Relaxed point defects in Co2WIr (Cmcm)

Each is one defect in a periodic cell, named by the atoms that it adds and removes. Nearby atoms may have rearranged, and its site needn't be the most stable one. Unless it was free, the lattice is the bulk crystal's, which may come from another functional.

Cu in place of one W atom (Co32CuIr16W15, net moment 3.1 μB), relaxed in r2SCAN:
64
Lattice="-5.3383 0 -8.4401 5.3383 0 -8.4401 5.3383 -8.9632 0" pbc="T T T"
W 2.67 -7.499 -13.717
Ir 5.342 -7.497 -13.723
Co 1.31 -5.182 -13.713
Co 4.072 -5.204 -13.729
W 0.004 -3.013 -13.711
Ir 2.67 -3.028 -13.704
Co -1.357 -0.705 -13.71
Co 1.365 -0.705 -13.71
Co 3.987 -8.252 -11.618
Co 6.697 -8.252 -11.618
Ir 2.673 -5.925 -11.604
W 5.342 -5.946 -11.587
Co 1.308 -3.774 -11.598
Co 4.039 -3.774 -11.61
W 2.673 -1.462 -11.604
Ir 0.004 -1.448 -11.599
Ir 0.004 -7.497 -9.484
W 2.677 -7.499 -9.49
Ir 5.342 -7.511 -9.494
W 8.008 -7.499 -9.49
Co -1.266 -5.204 -9.477
Co 1.274 -5.204 -9.478
Co 4.037 -5.182 -9.494
Co 6.648 -5.182 -9.494
Ir -2.668 -3.027 -9.503
W 0.004 -2.999 -9.482
Ir 2.676 -3.028 -9.503
W 5.342 -3.013 -9.496
Co -3.973 -0.705 -9.497
Co -1.359 -0.705 -9.496
Co 1.367 -0.705 -9.496
Co 3.981 -0.705 -9.497
Co 1.379 -8.263 -7.384
Co 3.993 -8.253 -7.384
Co 6.691 -8.253 -7.384
Co 9.305 -8.263 -7.384
Cu 0.004 -5.972 -7.383
Ir 2.665 -5.933 -7.384
W 5.342 -5.941 -7.384
Ir 8.019 -5.933 -7.384
Co -1.343 -3.763 -7.384
Co 1.35 -3.763 -7.384
Co 4.033 -3.767 -7.384
Co 6.651 -3.767 -7.384
W -2.66 -1.467 -7.384
W 2.668 -1.467 -7.384
Ir 0.004 -1.437 -7.384
Ir 5.342 -1.445 -7.384
W 2.676 -7.499 -5.277
Ir 5.342 -7.511 -5.274
Co 1.275 -5.204 -5.289
Co 4.037 -5.182 -5.273
W 0.004 -2.999 -5.286
Ir 2.676 -3.028 -5.264
Co -1.359 -0.705 -5.271
Co 1.367 -0.705 -5.271
Ir 2.673 -5.925 -3.163
W 5.342 -5.946 -3.181
Co 1.308 -3.774 -3.17
Co 4.039 -3.774 -3.157
W 2.673 -1.462 -3.164
Ir 0.004 -1.448 -3.168
Co 3.987 -8.252 -3.149
Co 6.697 -8.252 -3.149

Cu in place of one Co atom (Co31CuIr16W16, net moment 0.4 μB), relaxed in r2SCAN:
64
Lattice="-5.3383 0 -8.4401 5.3383 0 -8.4401 5.3383 -8.9632 0" pbc="T T T"
W 2.669 -7.504 -13.725
Ir 5.347 -7.511 -13.706
Co 1.302 -5.193 -13.718
Co 4.035 -5.19 -13.718
W 0 -3.022 -13.712
Ir 2.67 -3.038 -13.71
Co -1.365 -0.71 -13.714
Co 1.356 -0.711 -13.708
Co 3.985 -8.251 -11.616
Co 6.707 -8.252 -11.595
Ir 2.672 -5.927 -11.618
W 5.341 -5.94 -11.604
Co 1.307 -3.771 -11.605
Co 4.033 -3.77 -11.606
W 2.671 -1.463 -11.599
Ir 0.004 -1.448 -11.608
Ir 0.009 -7.511 -9.504
W 2.684 -7.485 -9.543
Ir 5.337 -7.516 -9.495
W 8.007 -7.504 -9.485
Co -1.303 -5.19 -9.492
Co 1.311 -5.19 -9.495
Co 4.027 -5.192 -9.496
Co 6.64 -5.193 -9.493
Ir -2.668 -3.038 -9.5
W 0.001 -3.018 -9.497
Ir 2.671 -3.031 -9.494
W 5.338 -3.022 -9.498
Co -3.983 -0.711 -9.502
Co -1.37 -0.709 -9.497
Co 1.36 -0.71 -9.492
Co 3.973 -0.71 -9.496
Co 3.965 -8.258 -7.385
Co 6.695 -8.251 -7.385
Cu 1.338 -8.239 -7.385
Co 9.309 -8.249 -7.385
W -0.014 -5.921 -7.385
Ir 2.666 -5.942 -7.385
W 5.335 -5.948 -7.385
Ir 8.005 -5.93 -7.385
Co -1.313 -3.769 -7.385
Co 1.306 -3.772 -7.385
Co 4.031 -3.777 -7.385
Co 6.649 -3.778 -7.385
W -2.658 -1.512 -7.385
W 2.668 -1.459 -7.385
Ir 5.343 -1.465 -7.385
Ir -0.004 -1.449 -7.385
Ir 5.337 -7.516 -5.275
Co 1.311 -5.19 -5.275
Co 4.027 -5.192 -5.275
W 0.001 -3.018 -5.273
Ir 2.671 -3.031 -5.276
Co -1.37 -0.709 -5.273
Co 1.36 -0.71 -5.278
W 2.684 -7.485 -5.227
Co 3.985 -8.251 -3.154
Co 6.707 -8.252 -3.175
Ir 2.672 -5.927 -3.152
W 5.341 -5.94 -3.166
Co 1.307 -3.771 -3.165
Co 4.033 -3.77 -3.164
W 2.671 -1.463 -3.171
Ir 0.004 -1.448 -3.163

Cu in place of one Ir atom (Co32CuIr15W16, net moment 0.5 μB), relaxed in r2SCAN:
64
Lattice="-5.3383 0 -8.4401 5.3383 0 -8.4401 5.3383 -8.9632 0" pbc="T T T"
W 2.67 -7.498 -13.715
Ir 5.338 -7.512 -13.714
Co 1.31 -5.19 -13.716
Co 4.031 -5.189 -13.715
W 0 -3.021 -13.722
Ir 2.674 -3.029 -13.716
Co -1.365 -0.707 -13.714
Co 1.365 -0.707 -13.714
Co 3.973 -8.257 -11.6
Co 6.704 -8.257 -11.6
Ir 2.669 -5.931 -11.605
W 5.338 -5.945 -11.601
Co 1.305 -3.771 -11.604
Co 4.034 -3.771 -11.606
W 2.669 -1.461 -11.605
Ir 0 -1.45 -11.613
Ir 0 -7.512 -9.496
W 2.668 -7.498 -9.495
Ir 5.338 -7.518 -9.49
W 8.008 -7.498 -9.495
Co -1.308 -5.189 -9.495
Co 1.308 -5.189 -9.495
Co 4.029 -5.19 -9.495
Co 6.648 -5.19 -9.495
Ir -2.664 -3.029 -9.494
W 0 -3.032 -9.523
Ir 2.664 -3.029 -9.494
W 5.338 -3.021 -9.488
Co -3.973 -0.707 -9.496
Co -1.335 -0.725 -9.474
Co 1.335 -0.725 -9.474
Co 3.973 -0.707 -9.496
Co 1.365 -8.252 -7.385
Co 3.974 -8.278 -7.385
Co 6.703 -8.278 -7.385
Co 9.312 -8.252 -7.385
W 0 -5.937 -7.385
Ir 2.666 -5.925 -7.385
W 5.338 -5.944 -7.385
Ir 8.01 -5.925 -7.385
Co 4.034 -3.771 -7.385
Co 6.642 -3.771 -7.385
Co -1.295 -3.737 -7.385
Co 1.295 -3.737 -7.385
W -2.672 -1.458 -7.385
Cu 0 -1.451 -7.385
W 2.672 -1.458 -7.385
Ir 5.338 -1.445 -7.385
W 2.668 -7.498 -5.275
Ir 5.338 -7.518 -5.28
Co 1.308 -5.189 -5.275
Co 4.029 -5.19 -5.275
Ir 2.664 -3.029 -5.276
Co -1.335 -0.725 -5.296
Co 1.335 -0.725 -5.296
W 0 -3.032 -5.247
Co 3.973 -8.257 -3.17
Co 6.704 -8.257 -3.17
Ir 2.669 -5.931 -3.165
W 5.338 -5.945 -3.169
Co 1.305 -3.771 -3.166
Co 4.034 -3.771 -3.164
W 2.669 -1.461 -3.165
Ir 0 -1.45 -3.157
